Relaxed surfaces of Y2IrO6 (P21/c)

Miller indices refer to the conventional cell with roughly a = 5.4 Å, b = 5.8 Å, c = 9.0 Å, beta = 120.2°. A slab's termination, or an adsorbate's site, needn't be the most stable one. Unless it was free, the lattice is the bulk crystal's, which may come from another functional.

A (10-2) slab (6 Ir, 36 O and 12 Y atoms), relaxed in r2SCAN:
54
Lattice="5.8235 0 0 0 9.6912 0 0 0 26.7955" pbc="T T F"
O 2.362 2.706 7.755
O 0.549 7.552 7.754
O 3.851 0.214 8.249
O 4.884 5.06 8.248
Y 0.537 3.441 8.807
Y 2.374 8.287 8.806
O 1.214 0.607 8.942
O 1.697 5.453 8.942
Ir 2.892 1.578 9.13
Ir 0.019 6.424 9.13
O 4.519 2.53 9.522
O 4.216 7.376 9.522
Y 3.466 4.662 10.191
Y 5.269 9.508 10.191
O 2.009 2.889 10.366
O 0.902 7.734 10.366
O 3.19 0.454 10.729
O 5.545 5.3 10.728
O 0.374 1.006 11.807
O 2.537 5.852 11.807
Y 2.418 1.753 12.44
O 3.904 3.534 12.393
Y 0.494 6.598 12.44
O 4.831 8.379 12.393
O 1.301 3.823 13.134
O 1.611 8.668 13.134
Ir 0 0 13.398
Ir 2.912 4.846 13.398
O 4.213 1.023 13.661
O 4.522 5.868 13.661
O 0.992 1.312 14.403
Y 5.33 3.093 14.356
O 1.919 6.157 14.403
Y 3.406 7.939 14.355
O 3.286 3.839 14.989
O 5.449 8.685 14.989
O 0.278 4.392 16.067
O 2.634 9.237 16.067
O 4.921 1.957 16.429
O 3.814 6.802 16.429
Y 0.555 0.184 16.605
Y 2.357 5.029 16.605
O 1.608 2.316 17.273
O 1.305 7.161 17.273
Ir 5.804 3.267 17.666
Ir 2.931 8.113 17.665
O 4.126 4.239 17.853
O 4.609 9.085 17.853
Y 3.449 1.405 17.989
Y 5.287 6.25 17.989
O 0.939 4.632 18.547
O 1.973 9.477 18.547
O 5.275 2.139 19.041
O 3.461 6.985 19.041

A (011) slab (6 Ir, 36 O and 12 Y atoms), relaxed in r2SCAN:
54
Lattice="5.3042 0 0 -0.7189 9.5685 0 0 0 27.8791" pbc="T T F"
O 1.326 7.904 7.755
O 0.789 4.615 7.935
Y -0.337 9.416 8.095
O 0.943 1.914 8.428
O 3.685 3.214 8.38
O 3.615 0.333 8.507
O 3.894 7.353 8.788
Y 2.726 5.175 8.901
Ir 0.06 3.456 9.189
Ir 2.261 8.263 9.34
O 0.671 9.186 9.98
Y 2.7 1.718 10.092
O 4.554 4.959 10.232
O 1.692 6.644 10.185
O 1.674 3.74 10.328
O 4.76 2.304 10.645
Y -0.388 7.099 10.916
O 3.167 8.799 10.973
O 2.187 1.752 12.293
Y 0.38 3.427 12.342
O 0.638 8.254 12.57
O 3.673 6.829 12.933
O 0.818 5.61 13.009
O 3.63 3.929 13.129
Y 2.684 8.889 13.237
O 4.638 1.393 13.447
Ir 3.012 2.304 13.94
Ir 0 7.089 13.94
O 1.385 3.215 14.432
Y 2.62 5.288 14.642
O 2.393 0.68 14.75
O 1.632 7.348 14.946
O 4.486 8.567 14.87
O 4.666 5.923 15.309
Y 0.339 1.181 15.537
O 3.836 2.857 15.586
O 2.137 5.378 16.906
Y 0.388 7.078 16.963
O 1.263 2.305 17.234
O 4.349 0.869 17.551
O 0.751 9.218 17.647
O 3.613 7.533 17.695
Y 3.323 2.89 17.787
O 4.634 4.991 17.899
Ir 3.043 5.914 18.539
Ir 0.658 1.152 18.69
Y 2.578 9.002 18.978
O 1.411 6.824 19.091
O 2.408 4.275 19.372
O 2.338 1.395 19.499
O 5.08 2.695 19.451
Y 0.337 4.761 19.784
O 4.515 9.562 19.944
O 3.978 6.273 20.124

A (11-3) slab (8 Ir, 48 O and 16 Y atoms, net moment 3.9 μB), relaxed in r2SCAN:
72
Lattice="7.877 0 0 0.2495 11.3036 0 0 0 26.8" pbc="T T F"
O 3.774 3.364 7.572
O 4.72 9.621 8.217
O 4.15 6.711 8.601
O 2.174 8.704 8.59
O 3.015 0.941 8.671
Ir 3.713 2.75 9.197
Y 1.747 10.803 9.302
O 5.465 2.038 9.423
Ir 3.856 8.422 9.351
O 2.008 3.378 9.718
Y 5.006 11.24 9.708
Y 2.424 5.622 9.872
Y 5.871 6.054 9.974
O 4.431 4.392 10.089
O 0.232 6.104 10.104
O 5.625 8.26 10.274
O 3.365 10.04 10.517
O 0.568 1.039 10.575
O 3.113 7.404 10.885
O 3.614 1.911 11.088
O 0.596 9.711 11.089
O 6.076 0.044 11.429
O 7.404 3.907 11.429
Y 5.68 2.465 11.754
Y 1.645 2.612 11.859
Ir 0.145 5.596 12.048
Ir 7.862 0.031 12.123
O 1.989 4.926 12.053
O 6.189 6.309 12.174
Y 6.608 8.582 12.28
Y 2.39 8.904 12.364
O 0.747 7.329 12.625
O 1.775 0.043 12.809
O 4.554 9.18 12.929
O 7.478 1.642 13.049
O 4.902 3.978 13.23
O 7.53 10.23 13.57
O 4.705 1.263 13.751
O 7.878 5.028 13.871
O 2.53 2.862 13.991
O 3.808 6.88 14.175
Y 2.165 5.305 14.437
Y 5.824 5.627 14.52
O 6.243 7.9 14.626
Ir 4.32 2.874 14.677
O 2.566 9.283 14.747
Ir 4.409 8.613 14.752
Y 2.661 0.293 14.941
Y 6.502 0.44 15.046
O 6.106 2.861 15.371
O 5.028 10.302 15.371
O 0.691 0.994 15.712
O 3.959 4.498 15.711
O 1.441 6.805 15.915
O 3.737 1.866 16.225
O 1.19 4.169 16.283
O 6.807 5.948 16.526
O 4.322 8.105 16.696
O 8.001 9.817 16.711
Y 6.561 8.155 16.827
Y 2.131 8.587 16.928
Y 7.426 2.969 17.092
O 2.547 10.831 17.082
O 6.718 0.867 17.377
Ir 0.699 5.786 17.449
Y 2.807 3.406 17.498
Ir 0.592 0.155 17.603
O 1.29 1.964 18.129
O 2.38 5.504 18.21
O 0.405 7.497 18.199
O 7.711 4.588 18.583
O 0.781 10.844 19.228

A (100) slab (6 Ir, 36 O and 12 Y atoms), relaxed in r2SCAN:
54
Lattice="5.8235 0 0 0 8.8695 0 0 0 27.5648" pbc="T T F"
O 3.723 2.491 7.711
O 5.012 6.926 7.711
Y 5.27 0.389 8.404
Y 3.464 4.824 8.405
O 1.084 1.855 8.458
O 1.827 6.29 8.458
O 5.601 4.399 8.771
O 3.134 8.833 8.771
Ir 2.814 1.796 9.199
Ir 0.097 6.231 9.199
O 2.597 3.588 9.901
O 0.315 8.023 9.901
O 4.565 1.715 10.179
O 4.17 6.149 10.179
Y 0.503 3.19 10.602
Y 2.408 7.625 10.602
O 1.975 1.191 10.855
O 0.936 5.626 10.855
O 4.837 3.851 12.182
O 3.898 8.286 12.182
Y 3.422 1.918 12.418
Y 5.313 6.353 12.418
O 1.607 3.27 12.735
O 1.304 7.705 12.736
O 5.43 1.546 13.431
O 3.305 5.98 13.431
Ir 0 3.385 13.782
Ir 2.912 7.82 13.782
O 2.518 0.79 14.133
O 0.394 5.225 14.133
O 4.216 3.501 14.83
O 4.519 7.935 14.829
Y 0.51 0.417 15.147
Y 2.402 4.852 15.147
O 0.986 2.92 15.382
O 1.926 7.354 15.382
O 4.887 1.144 16.71
O 3.849 5.579 16.71
Y 5.32 3.58 16.963
Y 3.416 8.015 16.963
O 1.653 0.621 17.386
O 1.259 5.056 17.386
O 3.227 3.183 17.664
O 5.509 7.617 17.664
Ir 5.726 0.539 18.366
Ir 3.009 4.974 18.366
O 0.223 2.371 18.794
O 2.689 6.806 18.794
O 3.996 0.481 19.106
O 4.739 4.915 19.107
Y 2.359 1.947 19.16
Y 0.553 6.381 19.16
O 2.1 4.279 19.854
O 0.811 8.714 19.854
